Relaxed structures from a DFT study of these cases:
- bis(ethylcyclopentadienyl)ruthenium adsorbed on a full inhibitor layer of aniline (bound by aniline → C6H6N* + ½ H2; 2.0 per nm²) on bare Co(0001)
- the reaction Ru(EtCp)2 → C14H17Ru* + H* (by C-H scission; Ru(EtCp)2 = bis(ethylcyclopentadienyl)ruthenium) at a full inhibitor layer of aniline (bound by aniline → C6H6N* + ½ H2; 2.0 per nm²) on bare Co(0001)
- the reaction Ru(EtCp)2 → Ru(EtCp)* + EtCp* (Ru(EtCp)2 = bis(ethylcyclopentadienyl)ruthenium) at a full inhibitor layer of aniline (bound by aniline → C6H6N* + ½ H2; 2.0 per nm²) on bare Co(0001)
- the reaction [C6H5N]H* + Ru(EtCp)2 → [C6H5N]Ru(EtCp)* + EtCpH (Ru(EtCp)2 = bis(ethylcyclopentadienyl)ruthenium) at a full inhibitor layer of aniline (bound by aniline → C6H6N* + ½ H2; 2.0 per nm²) on bare Co(0001)
- bis(ethylcyclopentadienyl)ruthenium adsorbed on a full inhibitor layer of aniline (bound by aniline → C6H6N* + ½ H2; 2.0 per nm²), less one molecule per cell, on bare Co(0001)
- the reaction Ru(EtCp)2 → C14H17Ru* + H* (by C-H scission; Ru(EtCp)2 = bis(ethylcyclopentadienyl)ruthenium) at a full inhibitor layer of aniline (bound by aniline → C6H6N* + ½ H2; 2.0 per nm²), less one molecule per cell, on bare Co(0001)
- the reaction Ru(EtCp)2 → Ru(EtCp)* + EtCp* (Ru(EtCp)2 = bis(ethylcyclopentadienyl)ruthenium) at a full inhibitor layer of aniline (bound by aniline → C6H6N* + ½ H2; 2.0 per nm²), less one molecule per cell, on bare Co(0001)
- the reaction [C6H5N]H* + Ru(EtCp)2 → [C6H5N]Ru(EtCp)* + EtCpH (Ru(EtCp)2 = bis(ethylcyclopentadienyl)ruthenium) at a full inhibitor layer of aniline (bound by aniline → C6H6N* + ½ H2; 2.0 per nm²), less one molecule per cell, on bare Co(0001)

They can include metastable forms and reference structures, such as a clean host or a free molecule. Learned potentials proposed many of the starting structures, and made any amorphous part.

A slab (C32Co112H36N3Ru, net moment 199 μB), relaxed in r2SCAN+rVV10 with the first 56 atoms held:
184
Lattice="13.0347 0 0 -6.5174 11.2884 0 0 0 27.5" pbc="T T F"
Co 3.724 0.537 6
Co 10.242 0.537 6
Co -0.466 1.344 6
Co 6.052 1.344 6
Co 1.862 2.15 6
Co 8.38 2.15 6
Co 4.19 2.957 6
Co 10.707 2.957 6
Co 0 3.763 6
Co 6.517 3.763 6
Co 2.328 4.569 6
Co 8.845 4.569 6
Co -1.862 5.375 6
Co 4.655 5.375 6
Co 0.465 6.182 6
Co 6.983 6.182 6
Co -3.724 6.988 6
Co 2.793 6.988 6
Co -1.397 7.794 6
Co 5.121 7.794 6
Co 0.931 8.601 6
Co 7.448 8.601 6
Co -3.259 9.407 6
Co 3.259 9.407 6
Co -0.931 10.213 6
Co 5.586 10.213 6
Co -5.121 11.02 6
Co 1.397 11.02 6
Co 5.121 0.269 8.001
Co 11.638 0.269 8.001
Co 0.931 1.075 8.001
Co 7.448 1.075 8.001
Co 3.259 1.881 8.001
Co 9.776 1.881 8.001
Co -0.931 2.688 8.001
Co 5.586 2.688 8.001
Co 1.397 3.494 8.001
Co 7.914 3.494 8.001
Co 3.724 4.3 8.001
Co 10.242 4.3 8.001
Co -0.465 5.107 8.001
Co 6.052 5.107 8.001
Co 1.862 5.913 8.001
Co 8.38 5.913 8.001
Co -2.328 6.719 8.001
Co 4.19 6.719 8.001
Co 0 7.526 8.001
Co 6.517 7.526 8.001
Co -4.19 8.332 8.001
Co 2.328 8.332 8.001
Co -1.862 9.138 8.001
Co 4.655 9.138 8.001
Co 0.466 9.945 8.001
Co 6.983 9.945 8.001
Co -3.724 10.751 8.001
Co 2.793 10.751 8.001
Co 6.504 3.748 10.033
Co 0.017 3.774 10.02
Co 2.328 4.591 10.036
Co -1.851 5.372 10.036
Co 7.017 6.166 10.04
Co -1.372 7.79 10.047
Co 5.112 7.779 10.047
Co -3.247 9.407 10.012
Co 3.251 9.421 10.003
Co 3.722 0.528 10.077
Co 10.249 0.565 10.067
Co -0.451 1.356 10.065
Co 6.036 1.353 10.104
Co 1.862 2.122 10.07
Co 8.405 2.14 10.065
Co 4.188 2.947 10.055
Co 10.706 2.968 10.066
Co 8.888 4.58 10.069
Co 4.662 5.397 10.062
Co 0.498 6.226 10.072
Co -3.735 6.995 10.057
Co 2.816 6.998 10.109
Co 0.906 8.616 10.111
Co 7.439 8.618 10.053
Co -0.912 10.244 10.072
Co 5.595 10.211 10.051
Co -5.155 11.026 10.123
Co 1.379 11.032 10.054
Co 11.644 0.278 11.95
Co -0.898 2.715 11.943
Co 1.418 3.489 11.932
Co 7.908 3.563 11.903
Co 3.739 4.263 11.922
Co -0.402 5.122 11.915
Co -2.326 6.716 11.919
Co 6.493 7.486 11.925
Co -1.844 9.128 11.905
Co 4.635 9.129 11.915
Co -3.739 10.675 11.949
Co 2.774 10.788 11.927
Co 7.419 1.14 12.027
Co 3.281 1.89 12.028
Co 6.057 5.126 11.953
Co -4.207 8.327 11.954
Co 2.336 8.41 11.956
Co 5.088 0.283 12.109
Co 9.796 1.946 12.117
Co 5.612 2.717 12.083
Co 10.346 4.348 12.077
Co 1.935 5.886 12.066
Co 8.409 5.923 12.104
Co 6.923 9.857 12.13
Co 0.446 10.023 12.11
Co 0.9 1.097 12.151
Co 4.226 6.696 12.164
Co -0.041 7.502 12.154
N 4.015 0.872 13.742
N 6.723 2.146 13.679
N 2.982 6.526 13.714
C 2.779 0.249 13.941
C 7.853 2.973 13.887
C 7.673 4.4 13.903
C 2.033 7.547 13.905
C 2.442 8.917 13.972
C -3.801 10.11 13.972
C 9.181 2.415 14.079
C 10.298 3.317 14.117
C 10.113 4.735 14.129
H 6.668 4.756 14.142
C 8.786 5.296 14.098
C 0.638 7.208 14.134
C -5.09 9.46 14.071
C 1.435 9.954 14.083
C 0.322 0.369 14.225
C 1.573 1.019 14.157
C -0.333 8.231 14.209
C 0.06 9.62 14.17
C 6.753 10.221 14.189
H 4.123 1.73 14.282
H 3.459 9.132 14.286
H -2.913 9.571 14.285
H 6.497 1.511 14.441
H 7.926 8.418 14.375
H 1.751 10.931 14.432
H 1.679 2.034 14.512
H 11.259 2.937 14.454
H -2.111 5.349 14.506
H 2.993 5.837 14.462
H 0.416 6.213 14.505
H -0.64 10.362 14.537
H 12.494 0.921 14.582
H 9.277 1.446 14.561
H 8.617 6.232 14.621
H -1.318 7.986 14.592
H 5.856 9.742 14.562
H 4.134 4.062 14.842
H 1.442 4.293 14.986
H 6.848 7.036 15.539
H 4.487 7.546 15.453
C 3.51 3.769 15.68
C 2.085 3.899 15.763
H 5.211 0.824 16.107
H 5.978 5.635 16.172
H 6.052 3.22 16.438
C 6.223 6.683 16.36
C 4.951 7.512 16.442
H 2.005 7.66 16.543
H 5.204 8.547 16.711
C 3.98 3.139 16.877
C 1.667 3.331 17.005
C 5.572 1.206 17.066
H 6.623 0.926 17.177
C 5.392 2.724 17.157
H 6.812 6.733 17.278
C 2.531 7.162 17.344
H 0.649 3.26 17.36
Ru 2.975 5.021 17.395
C 3.951 6.99 17.422
C 2.832 2.868 17.69
H 5.004 0.698 17.847
H 5.695 3.067 18.15
C 1.938 6.58 18.505
C 4.226 6.294 18.643
H 2.848 2.391 18.659
H 0.884 6.552 18.734
H 5.204 6.007 19
C 2.988 6.042 19.31
H 2.867 5.535 20.255

A slab (C32Co112H36N3Ru, net moment 199.1 μB), relaxed in r2SCAN+rVV10 with the first 56 atoms held:
184
Lattice="13.0347 0 0 -6.5174 11.2884 0 0 0 27.5" pbc="T T F"
Co 3.724 0.537 6
Co 10.242 0.537 6
Co -0.466 1.344 6
Co 6.052 1.344 6
Co 1.862 2.15 6
Co 8.38 2.15 6
Co 4.19 2.957 6
Co 10.707 2.957 6
Co 0 3.763 6
Co 6.517 3.763 6
Co 2.328 4.569 6
Co 8.845 4.569 6
Co -1.862 5.375 6
Co 4.655 5.375 6
Co 0.465 6.182 6
Co 6.983 6.182 6
Co -3.724 6.988 6
Co 2.793 6.988 6
Co -1.397 7.794 6
Co 5.121 7.794 6
Co 0.931 8.601 6
Co 7.448 8.601 6
Co -3.259 9.407 6
Co 3.259 9.407 6
Co -0.931 10.213 6
Co 5.586 10.213 6
Co -5.121 11.02 6
Co 1.397 11.02 6
Co 5.121 0.269 8.001
Co 11.638 0.269 8.001
Co 0.931 1.075 8.001
Co 7.448 1.075 8.001
Co 3.259 1.881 8.001
Co 9.776 1.881 8.001
Co -0.931 2.688 8.001
Co 5.586 2.688 8.001
Co 1.397 3.494 8.001
Co 7.914 3.494 8.001
Co 3.724 4.3 8.001
Co 10.242 4.3 8.001
Co -0.465 5.107 8.001
Co 6.052 5.107 8.001
Co 1.862 5.913 8.001
Co 8.38 5.913 8.001
Co -2.328 6.719 8.001
Co 4.19 6.719 8.001
Co 0 7.526 8.001
Co 6.517 7.526 8.001
Co -4.19 8.332 8.001
Co 2.328 8.332 8.001
Co -1.862 9.138 8.001
Co 4.655 9.138 8.001
Co 0.466 9.945 8.001
Co 6.983 9.945 8.001
Co -3.724 10.751 8.001
Co 2.793 10.751 8.001
Co 10.252 0.547 10.048
Co 8.384 2.141 10.046
Co 4.194 2.943 10.044
Co 0.022 3.776 10.016
Co 6.511 3.759 10.046
Co 2.335 4.588 10.034
Co 7.014 6.179 10.047
Co 5.109 7.783 10.039
Co 7.439 8.634 10.047
Co -3.245 9.417 10.014
Co 3.25 9.419 10.003
Co 3.727 0.528 10.086
Co 6.044 1.34 10.108
Co -0.449 1.354 10.057
Co 1.867 2.124 10.07
Co 10.709 2.978 10.057
Co 8.88 4.599 10.084
Co -1.855 5.367 10.056
Co 4.671 5.394 10.055
Co 0.495 6.221 10.079
Co -3.731 7 10.056
Co 2.812 6.991 10.099
Co -1.378 7.78 10.054
Co 0.901 8.612 10.106
Co -0.912 10.236 10.068
Co 5.597 10.211 10.06
Co -5.152 11.033 10.133
Co 1.383 11.032 10.062
Co -0.892 2.721 11.924
Co 1.421 3.5 11.93
Co 7.957 3.525 11.917
Co 3.755 4.26 11.912
Co -0.414 5.115 11.925
Co -2.337 6.693 11.944
Co 6.481 7.531 11.916
Co -4.204 8.351 11.928
Co 2.335 8.39 11.94
Co -1.844 9.114 11.905
Co 4.632 9.13 11.917
Co 2.769 10.769 11.941
Co 11.66 0.275 11.953
Co 3.301 1.892 12.035
Co 9.821 1.889 11.969
Co 6.063 5.136 11.967
Co -3.748 10.68 11.969
Co 5.09 0.265 12.112
Co 0.901 1.132 12.149
Co 7.423 1.132 12.056
Co 5.625 2.703 12.051
Co 10.316 4.306 12.125
Co 1.933 5.867 12.069
Co 8.368 5.97 12.1
Co 4.226 6.696 12.126
Co 0.445 10.02 12.104
Co -0.038 7.498 12.155
Co 6.923 9.878 12.171
N 6.803 2.235 13.646
N 4.053 0.873 13.75
N 3.003 6.518 13.681
C 9.16 3.004 13.92
C 7.748 3.269 13.901
C 7.341 4.648 13.915
C 2.077 7.56 13.894
C 2.516 8.924 13.94
C 2.779 0.331 13.954
C -3.898 10.202 14.02
C 1.626 1.19 14.144
H 9.475 1.96 14.069
H 6.28 4.855 14.109
C 0.68 7.25 14.146
C -5.227 9.641 14.145
C 1.531 9.984 14.056
C 0.331 0.629 14.213
C 10.12 4.042 14.179
C 9.681 5.392 14.191
C 8.287 5.703 14.151
C -0.267 8.294 14.223
H 3.544 9.117 14.24
C 0.15 9.674 14.17
C 6.671 10.484 14.203
H 4.209 1.721 14.29
H -3.043 9.613 14.338
H 1.871 10.961 14.391
H 6.502 1.707 14.462
H 1.802 2.206 14.478
H 3.111 5.869 14.456
H -2.658 6.165 14.505
H 0.437 6.256 14.504
H 7.712 8.627 14.515
H -0.533 10.429 14.541
H -0.489 1.242 14.569
H -1.932 3.786 14.555
H 7.937 6.639 14.566
H -1.256 8.079 14.612
H 5.742 10.08 14.589
H 4.409 3.633 14.856
H 5.435 7.08 14.991
H 1.991 4.516 15.667
C 4.063 3.677 15.884
H 5.416 0.784 16.109
C 5.289 7.082 16.065
H 6.749 2.981 16.234
C 2.79 4.171 16.312
H 3.236 7.961 16.272
C 4.117 7.549 16.739
H 6.982 0.597 16.917
H 7.177 6.185 16.865
C 6.005 1.082 16.981
C 4.811 3.284 17.045
C 6.142 2.606 17.063
Ru 4.379 5.42 17.146
C 6.203 6.609 17.059
C 2.745 4.096 17.737
H 5.49 0.693 17.862
H 6.677 2.873 17.977
C 4.313 7.363 18.139
C 3.983 3.544 18.185
C 5.604 6.782 18.35
H 1.916 4.393 18.361
H 3.611 7.62 18.919
H 7.917 5.339 18.996
H 4.253 3.346 19.212
H 6.537 4.404 19.566
C 7.126 5.303 19.747
C 6.237 6.537 19.683
H 6.828 7.423 19.947
H 5.447 6.463 20.436
H 7.601 5.214 20.725

A slab (C32Co112H36N3Ru, net moment 201.3 μB), relaxed in r2SCAN+rVV10 with the first 56 atoms held:
184
Lattice="13.0347 0 0 -6.5174 11.2884 0 0 0 27.5" pbc="T T F"
Co 3.724 0.537 6
Co 10.242 0.537 6
Co -0.466 1.344 6
Co 6.052 1.344 6
Co 1.862 2.15 6
Co 8.38 2.15 6
Co 4.19 2.957 6
Co 10.707 2.957 6
Co 0 3.763 6
Co 6.517 3.763 6
Co 2.328 4.569 6
Co 8.845 4.569 6
Co -1.862 5.375 6
Co 4.655 5.375 6
Co 0.465 6.182 6
Co 6.983 6.182 6
Co -3.724 6.988 6
Co 2.793 6.988 6
Co -1.397 7.794 6
Co 5.121 7.794 6
Co 0.931 8.601 6
Co 7.448 8.601 6
Co -3.259 9.407 6
Co 3.259 9.407 6
Co -0.931 10.213 6
Co 5.586 10.213 6
Co -5.121 11.02 6
Co 1.397 11.02 6
Co 5.121 0.269 8.001
Co 11.638 0.269 8.001
Co 0.931 1.075 8.001
Co 7.448 1.075 8.001
Co 3.259 1.881 8.001
Co 9.776 1.881 8.001
Co -0.931 2.688 8.001
Co 5.586 2.688 8.001
Co 1.397 3.494 8.001
Co 7.914 3.494 8.001
Co 3.724 4.3 8.001
Co 10.242 4.3 8.001
Co -0.465 5.107 8.001
Co 6.052 5.107 8.001
Co 1.862 5.913 8.001
Co 8.38 5.913 8.001
Co -2.328 6.719 8.001
Co 4.19 6.719 8.001
Co 0 7.526 8.001
Co 6.517 7.526 8.001
Co -4.19 8.332 8.001
Co 2.328 8.332 8.001
Co -1.862 9.138 8.001
Co 4.655 9.138 8.001
Co 0.466 9.945 8.001
Co 6.983 9.945 8.001
Co -3.724 10.751 8.001
Co 2.793 10.751 8.001
Co 6.029 1.342 10.048
Co 1.853 2.152 10.047
Co 8.397 2.154 10.014
Co 10.704 2.947 10.008
Co 6.523 3.732 10.031
Co -0.002 3.787 10.03
Co -1.838 5.387 10.044
Co 4.654 5.38 10.041
Co 7.028 6.179 10.009
Co 2.823 7.017 10.043
Co 7.443 8.629 10.047
Co -3.265 9.412 10.037
Co 1.431 11.024 10.047
Co 10.271 0.512 10.108
Co -0.469 1.313 10.061
Co 4.178 2.95 10.086
Co 2.354 4.578 10.056
Co 8.844 4.584 10.078
Co 0.463 6.205 10.103
Co -3.718 6.973 10.055
Co -1.381 7.816 10.07
Co 5.136 7.805 10.059
Co 0.922 8.589 10.052
Co 3.254 9.433 10.055
Co 5.605 10.224 10.128
Co -0.936 10.252 10.053
Co -5.107 11.004 10.086
Co 3.707 0.539 10.161
Co 6.071 5.118 11.845
Co 7.431 1.093 11.9
Co 9.777 1.91 11.946
Co -0.911 2.665 11.885
Co 1.37 3.522 11.92
Co 10.307 4.297 11.906
Co 1.896 5.967 11.941
Co -4.197 8.262 11.933
Co -1.886 9.182 11.936
Co 0.479 9.959 11.907
Co 0.934 1.042 11.97
Co 5.587 2.734 12.011
Co 7.943 3.497 11.989
Co -2.321 6.728 11.964
Co 4.246 6.755 12.037
Co 6.588 7.445 11.956
Co 2.331 8.384 11.97
Co 4.59 9.135 12.037
Co 3.172 1.931 12.077
Co 3.773 4.348 12.089
Co -0.468 5.093 12.073
Co -0.023 7.594 12.138
Co 6.913 9.872 12.145
Co -3.781 10.645 12.101
Co 2.778 10.79 12.139
Co 5.137 0.257 12.156
Co 11.63 0.277 12.219
Co 8.397 5.832 12.203
N 5.898 1.681 13.68
H 9.585 2.104 13.682
N 7.824 4.537 13.704
N 3.404 5.421 13.727
C 10.024 1.057 13.814
H 6.817 4.436 13.838
C 1.05 4.854 13.875
C 2.092 5.844 13.929
Ru 5.727 8.315 13.941
C 4.691 1.058 14.011
C 1.699 7.223 13.983
C 2.247 1.33 14.093
C 3.535 1.912 14.112
H 1.362 3.829 14.083
C -0.313 5.206 14.121
H 4.077 6.084 14.128
C -4.422 11.186 14.078
H 6.706 1.374 14.22
C -0.67 6.593 14.192
C 0.333 7.591 14.211
H 2.478 7.977 14.15
C -3.274 10.351 14.17
C -1.95 10.925 14.151
H 8.085 0.001 14.341
H -5.393 10.782 14.344
H 1.393 1.907 14.431
H 3.688 2.933 14.444
C 9.139 0.152 14.538
H -0.998 1.816 14.469
H -0.979 4.45 14.508
H -2.802 5.138 14.482
H -1.674 6.861 14.508
H -3.398 9.327 14.507
H -1.112 10.346 14.522
C 11.249 1.085 14.602
H 0.112 8.582 14.586
H 8.262 7.079 14.797
C 8.405 4.176 14.926
C 9.714 4.549 15.229
H 6.099 5.529 15.162
C 7.322 7.396 15.222
C 6.176 6.573 15.402
C 11.085 0.264 15.704
H 6.651 3.179 15.681
C 3.269 10.975 15.672
C 7.007 8.681 15.755
C 7.677 3.463 15.893
H -5.353 9.514 15.859
H 4.154 4.651 16.141
H 3.051 6.888 16.104
C 5.175 7.308 16.093
C 5.683 8.617 16.273
C 10.295 4.203 16.441
H 11.815 0.152 16.493
H 2.917 9.058 16.542
H 1.542 10.131 16.543
H -1.723 4.513 16.657
C 3.938 6.733 16.725
C 2.627 10.101 16.699
H 5.17 9.409 16.785
C 8.263 3.117 17.102
C 4.063 5.247 17.05
C 9.577 3.476 17.384
H 3.177 4.899 17.584
H 3.751 7.293 17.646
H 4.939 5.054 17.673
H 7.684 2.56 17.83
C 2.943 10.505 18.138
H 9.169 0.253 18.317
H 10.031 3.203 18.329
H 4.01 10.425 18.355
H 2.414 9.868 18.849

A slab (C32Co112H36N3Ru, net moment 199.9 μB), relaxed in r2SCAN+rVV10 with the first 56 atoms held:
184
Lattice="13.0347 0 0 -6.5174 11.2884 0 0 0 27.5" pbc="T T F"
Co 3.724 0.537 6
Co 10.242 0.537 6
Co -0.466 1.344 6
Co 6.052 1.344 6
Co 1.862 2.15 6
Co 8.38 2.15 6
Co 4.19 2.957 6
Co 10.707 2.957 6
Co 0 3.763 6
Co 6.517 3.763 6
Co 2.328 4.569 6
Co 8.845 4.569 6
Co -1.862 5.375 6
Co 4.655 5.375 6
Co 0.465 6.182 6
Co 6.983 6.182 6
Co -3.724 6.988 6
Co 2.793 6.988 6
Co -1.397 7.794 6
Co 5.121 7.794 6
Co 0.931 8.601 6
Co 7.448 8.601 6
Co -3.259 9.407 6
Co 3.259 9.407 6
Co -0.931 10.213 6
Co 5.586 10.213 6
Co -5.121 11.02 6
Co 1.397 11.02 6
Co 5.121 0.269 8.001
Co 11.638 0.269 8.001
Co 0.931 1.075 8.001
Co 7.448 1.075 8.001
Co 3.259 1.881 8.001
Co 9.776 1.881 8.001
Co -0.931 2.688 8.001
Co 5.586 2.688 8.001
Co 1.397 3.494 8.001
Co 7.914 3.494 8.001
Co 3.724 4.3 8.001
Co 10.242 4.3 8.001
Co -0.465 5.107 8.001
Co 6.052 5.107 8.001
Co 1.862 5.913 8.001
Co 8.38 5.913 8.001
Co -2.328 6.719 8.001
Co 4.19 6.719 8.001
Co 0 7.526 8.001
Co 6.517 7.526 8.001
Co -4.19 8.332 8.001
Co 2.328 8.332 8.001
Co -1.862 9.138 8.001
Co 4.655 9.138 8.001
Co 0.466 9.945 8.001
Co 6.983 9.945 8.001
Co -3.724 10.751 8.001
Co 2.793 10.751 8.001
Co 8.398 2.175 10.032
Co 4.214 2.939 10.037
Co 10.707 2.947 10.028
Co -0.002 3.767 10.03
Co 2.319 4.586 10.023
Co -1.853 5.38 10.023
Co 4.67 5.402 10.034
Co -3.742 6.981 10.05
Co -1.377 7.802 10.042
Co 7.444 8.626 10.015
Co -3.267 9.428 10.043
Co -0.915 10.246 10.046
Co 1.433 11.007 10.049
Co 3.719 0.52 10.105
Co 10.258 0.527 10.09
Co -0.448 1.313 10.09
Co 6.043 1.358 10.056
Co 1.865 2.129 10.056
Co 6.537 3.756 10.055
Co 8.84 4.593 10.094
Co 0.479 6.208 10.086
Co 7.016 6.186 10.061
Co 2.811 6.996 10.131
Co 5.122 7.791 10.083
Co 0.935 8.575 10.077
Co 3.258 9.402 10.115
Co 5.574 10.22 10.103
Co -5.098 11.037 10.122
Co 7.465 1.089 11.88
Co -0.923 2.686 11.92
Co 1.367 3.477 11.922
Co 3.734 4.285 11.859
Co 10.29 4.307 11.931
Co 6.045 5.129 11.924
Co -2.372 6.737 11.914
Co -4.185 8.313 11.93
Co -1.861 9.149 11.907
Co 0.467 9.96 11.948
Co 9.782 1.905 11.971
Co 3.265 1.952 11.976
Co 7.941 3.513 12.04
Co -0.508 5.104 11.971
Co 1.824 5.838 12.034
Co 6.582 7.562 11.971
Co 4.667 9.105 12.05
Co 6.973 9.936 11.978
Co 5.153 0.304 12.067
Co 11.629 0.269 12.118
Co 0.942 1.071 12.124
Co 5.637 2.737 12.076
Co 4.219 6.648 12.122
Co -0.082 7.531 12.104
Co 2.307 8.361 12.078
Co -3.695 10.675 12.139
Co 2.802 10.789 12.093
Co 8.378 5.912 12.219
N 5.479 1.635 13.717
H 9.602 2.056 13.703
N 8.203 4.586 13.729
C 9.954 0.981 13.849
C 4.147 1.243 13.915
C 3.131 2.249 14
H 7.234 4.587 14.047
C 0.218 6.14 14.008
C 1.745 1.864 14.091
C 1.581 5.712 14.095
N 3.928 6.259 14.057
C 2.619 6.691 14.072
C -0.126 7.52 14.133
C 2.307 8.092 14.1
C 0.931 8.483 14.063
C -2.73 11.142 14.099
C 1.397 0.49 14.17
H -0.546 5.387 14.204
Ru 5.705 7.224 14.166
C -4.089 10.779 14.22
H 3.445 3.233 14.329
H 3.981 5.275 14.304
H 0.697 9.51 14.329
H 7.937 0.155 14.395
H 6.14 1.216 14.363
H 1.025 2.601 14.435
H -2.576 5.777 14.443
H -1.957 10.447 14.412
H 0.413 0.232 14.533
H 11.998 1.607 14.486
H 1.803 4.713 14.452
H -1.111 7.809 14.483
H 3.062 8.78 14.457
C 9.002 0.171 14.591
C 11.179 0.915 14.625
H -4.326 9.802 14.611
C 9.008 4.269 14.839
H 8.525 7.735 14.879
C -2.847 4.966 15.114
H 6.675 9.761 15.079
C 7.538 7.694 15.314
C 6.581 8.746 15.415
H 7.675 2.743 15.546
C 10.968 0.101 15.725
C 8.595 3.283 15.749
C 3.102 10.935 15.723
H 5.144 4.201 15.807
C 6.953 6.53 15.904
H 7.432 5.572 16.009
C 5.416 8.228 16.072
C -2.091 4.669 16.242
H 4.526 8.787 16.304
H -1.188 5.236 16.446
C 5.664 6.857 16.392
H 5.174 11.192 16.506
H 2.417 9.075 16.57
H 3.696 6.139 16.724
C 2.423 10.148 16.807
H 1.364 10.432 16.831
C 9.349 2.993 16.874
C 5.046 4.45 16.869
C 10.534 3.679 17.126
C 4.713 5.924 17.071
H 4.272 3.811 17.296
H 5.995 4.19 17.342
H 9.016 2.214 17.55
H -1.912 3.45 18.006
H 4.712 6.154 18.144
H 4.064 9.983 18.23
C 3.033 10.339 18.193
H 9.559 0.103 18.48
H 2.467 9.785 18.944

A slab (C18Co112H18N3, net moment 199.6 μB), relaxed in r2SCAN+rVV10 with the first 56 atoms held:
151
Lattice="13.0347 0 0 -6.5174 11.2884 0 0 0 22.5" pbc="T T F"
Co 3.724 0.537 6
Co 10.242 0.537 6
Co -0.466 1.344 6
Co 6.052 1.344 6
Co 1.862 2.15 6
Co 8.38 2.15 6
Co 4.19 2.957 6
Co 10.707 2.957 6
Co 0 3.763 6
Co 6.517 3.763 6
Co 2.328 4.569 6
Co 8.845 4.569 6
Co -1.862 5.375 6
Co 4.655 5.375 6
Co 0.465 6.182 6
Co 6.983 6.182 6
Co -3.724 6.988 6
Co 2.793 6.988 6
Co -1.397 7.794 6
Co 5.121 7.794 6
Co 0.931 8.601 6
Co 7.448 8.601 6
Co -3.259 9.407 6
Co 3.259 9.407 6
Co -0.931 10.213 6
Co 5.586 10.213 6
Co -5.121 11.02 6
Co 1.397 11.02 6
Co 5.121 0.269 8.001
Co 11.638 0.269 8.001
Co 0.931 1.075 8.001
Co 7.448 1.075 8.001
Co 3.259 1.881 8.001
Co 9.776 1.881 8.001
Co -0.931 2.688 8.001
Co 5.586 2.688 8.001
Co 1.397 3.494 8.001
Co 7.914 3.494 8.001
Co 3.724 4.3 8.001
Co 10.242 4.3 8.001
Co -0.465 5.107 8.001
Co 6.052 5.107 8.001
Co 1.862 5.913 8.001
Co 8.38 5.913 8.001
Co -2.328 6.719 8.001
Co 4.19 6.719 8.001
Co 0 7.526 8.001
Co 6.517 7.526 8.001
Co -4.19 8.332 8.001
Co 2.328 8.332 8.001
Co -1.862 9.138 8.001
Co 4.655 9.138 8.001
Co 0.466 9.945 8.001
Co 6.983 9.945 8.001
Co -3.724 10.751 8.001
Co 2.793 10.751 8.001
Co 10.258 0.552 10.036
Co 10.71 2.966 10.038
Co 0.004 3.778 10.038
Co 2.32 4.591 10.045
Co -1.857 5.381 10.046
Co 4.658 5.404 10.046
Co 7.451 8.614 10.042
Co -0.909 10.231 10.049
Co 5.601 10.216 10.041
Co 1.408 11.022 10.034
Co 3.724 0.51 10.093
Co -0.435 1.345 10.063
Co 6.047 1.362 10.082
Co 1.87 2.136 10.055
Co 8.392 2.174 10.058
Co 4.216 2.948 10.053
Co 6.532 3.743 10.071
Co 8.844 4.572 10.108
Co 0.487 6.214 10.088
Co 7.019 6.182 10.054
Co -3.723 6.982 10.055
Co 2.814 6.991 10.148
Co -1.373 7.798 10.055
Co 5.124 7.781 10.068
Co 0.943 8.585 10.087
Co -3.265 9.429 10.053
Co 3.26 9.397 10.052
Co -5.098 11.052 10.125
Co 7.514 1.083 11.936
Co -0.947 2.692 11.932
Co 1.371 3.477 11.935
Co 3.74 4.293 11.905
Co 6.034 5.089 11.905
Co -2.337 6.74 11.946
Co -4.182 8.302 11.944
Co -1.866 9.152 11.922
Co 4.677 9.159 11.943
Co 2.823 10.791 11.94
Co 5.162 0.293 12.023
Co 11.647 0.267 11.958
Co 3.246 1.929 11.961
Co 9.796 1.893 11.966
Co 10.304 4.304 11.984
Co -0.472 5.111 11.976
Co 6.541 7.528 11.956
Co 6.992 9.927 11.985
Co 0.479 9.978 11.981
Co 0.883 1.092 12.14
Co 7.892 3.502 12.109
Co 1.856 5.857 12.079
Co 8.377 5.904 12.098
Co -0.029 7.547 12.101
Co 2.357 8.408 12.062
Co -3.719 10.689 12.147
Co 5.607 2.675 12.151
Co 4.26 6.721 12.156
N 5.279 1.435 13.722
N 8.279 4.625 13.697
C 3.915 1.149 13.919
C 2.996 2.246 13.981
C 1.087 8.625 14.024
C 1.576 1.995 14.077
C 1.939 5.904 14.121
C 0.546 6.232 14.056
C 2.939 6.954 14.105
C 0.099 7.588 14.123
C 2.488 8.332 14.085
C -3.1 11.091 14.143
C 1.088 0.667 14.199
H 9.525 2.33 14.207
H 7.514 5.061 14.205
N 4.276 6.722 14.182
C -4.493 10.861 14.23
H 3.402 3.202 14.295
H -0.174 5.451 14.307
H 0.778 9.644 14.268
H 5.909 1.008 14.394
H 0.927 2.813 14.383
H 4.451 5.752 14.439
H 2.23 4.937 14.516
H -0.888 7.809 14.51
H 3.182 9.08 14.452
H -2.399 10.33 14.468
H 0.085 0.494 14.568
C 9.387 4.446 14.561
H -4.848 9.897 14.576
C 9.997 3.19 14.686
H -3.603 6.488 15.219
C -3.134 5.514 15.315
C 11.108 3.015 15.51
H 11.555 2.03 15.592
C -1.427 4.079 16.247
C -2.048 5.326 16.155
H -1.67 6.16 16.735
H -0.572 3.941 16.899
